Relaxed crystal structures

ZrPS (P4/nmm), relaxed in r2SCAN:
{"group": "P4/nmm", "origin": 2, "cell": {"a": 3.61, "c": 7.836}, "sites": [["Zr", "2c", 0.25, 0.25, 0.2561], ["S", "2c", 0.25, 0.25, 0.6255], ["P", "2a", 0.75, 0.25, 0]]}

ZrHCl (R-3m), relaxed in r2SCAN:
{"group": "R-3m", "cell": {"a": 3.333, "c": 29.422}, "sites": [["Zr", "6c", 0, 0, 0.2167], ["Cl", "6c", 0, 0, 0.3904], ["H", "6c", 0, 0, 0.1445]]}

ZrHS (P-6m2), relaxed in r2SCAN:
{"group": "P-6m2", "cell": {"a": 3.524, "c": 3.578}, "sites": [["Zr", "1a", 0, 0, 0], ["S", "1d", "1/3", "2/3", 0.5], ["H", "1e", "2/3", "1/3", 0]]}

ZrSiH (Cmcm), relaxed in r2SCAN:
{"group": "Cmcm", "cell": {"a": 3.647, "b": 10.7, "c": 3.804}, "sites": [["Zr", "4c", 0, 0.1444, 0.25], ["Si", "4c", 0, 0.4361, 0.25], ["H", "4c", 0, 0.752, 0.25]]}

ZrBH (R-3m), relaxed in PBE:
{"group": "R-3m", "cell": {"a": 3.226, "c": 19.386}, "sites": [["Zr", "6c", 0, 0, 0.0886], ["B", "6c", 0, 0, 0.3349], ["H", "6c", 0, 0, 0.196]]}

ZrPH (P-6m2), relaxed in PBE:
{"group": "P-6m2", "cell": {"a": 3.568, "c": 3.519}, "sites": [["Zr", "1a", 0, 0, 0], ["P", "1d", "1/3", "2/3", 0.5], ["H", "1e", "2/3", "1/3", 0]]}

ZrRuH (P4/mmm), relaxed in PBE:
{"group": "P4/mmm", "cell": {"a": 3.222, "c": 3.636}, "sites": [["Zr", "1d", 0.5, 0.5, 0.5], ["Ru", "1a", 0, 0, 0], ["H", "1b", 0, 0, 0.5]]}

ScZrN (I41md), relaxed in r2SCAN:
{"group": "I4_1md", "cell": {"a": 4.473, "c": 9.7}, "sites": [["Zr", "4a", 0, 0, 0.24], ["Sc", "4a", 0, 0, 0.7742], ["N", "4a", 0, 0, 0.0078]]}

ScZrN (R3m), relaxed in r2SCAN:
{"group": "R3m", "cell": {"a": 3.228, "c": 16.066}, "sites": [["Zr", "3a", 0, 0, 0.748], ["Sc", "3a", 0, 0, 0.2605], ["N", "3a", 0, 0, -0.0017]]}

HfZrN (R3m), relaxed in PBE:
{"group": "R3m", "cell": {"a": 3.26, "c": 15.688}, "sites": [["Zr", "3a", 0, 0, 0.7505], ["Hf", "3a", 0, 0, 0.2588], ["N", "3a", 0, 0, 0.0023]]}

ZrTiN (Cmmm), relaxed in r2SCAN:
{"group": "Cmmm", "cell": {"a": 7.665, "b": 7.006, "c": 3.168}, "sites": [["Zr", "4g", 0.2921, 0, 0], ["Ti", "4j", 0, 0.198, 0.5], ["N", "2a", 0, 0, 0], ["N", "2c", 0.5, 0, 0.5]]}

ZrTiN (Pmn21), relaxed in r2SCAN:
{"group": "Pmn2_1", "cell": {"a": 3.169, "b": 5.214, "c": 5.156}, "sites": [["Zr", "2a", 0, 0.0528, 0.292], ["Ti", "2a", 0, 0.4454, 0.7135], ["N", "2a", 0, 0.7218, 0.0108]]}

HfZrN (P3m1), relaxed in PBE:
{"group": "P3m1", "cell": {"a": 3.265, "c": 5.224}, "sites": [["Zr", "1b", "1/3", "2/3", 0.248], ["Hf", "1c", "2/3", "1/3", 0.7612], ["N", "1a", 0, 0, -0.0014]]}

ZrTiN (Imma), relaxed in r2SCAN:
{"group": "Imma", "cell": {"a": 4.608, "b": 4.07, "c": 9.295}, "sites": [["Zr", "4e", 0, 0.25, 0.1404], ["Ti", "4e", 0, 0.25, 0.6011], ["N", "4e", 0, 0.25, 0.379]]}
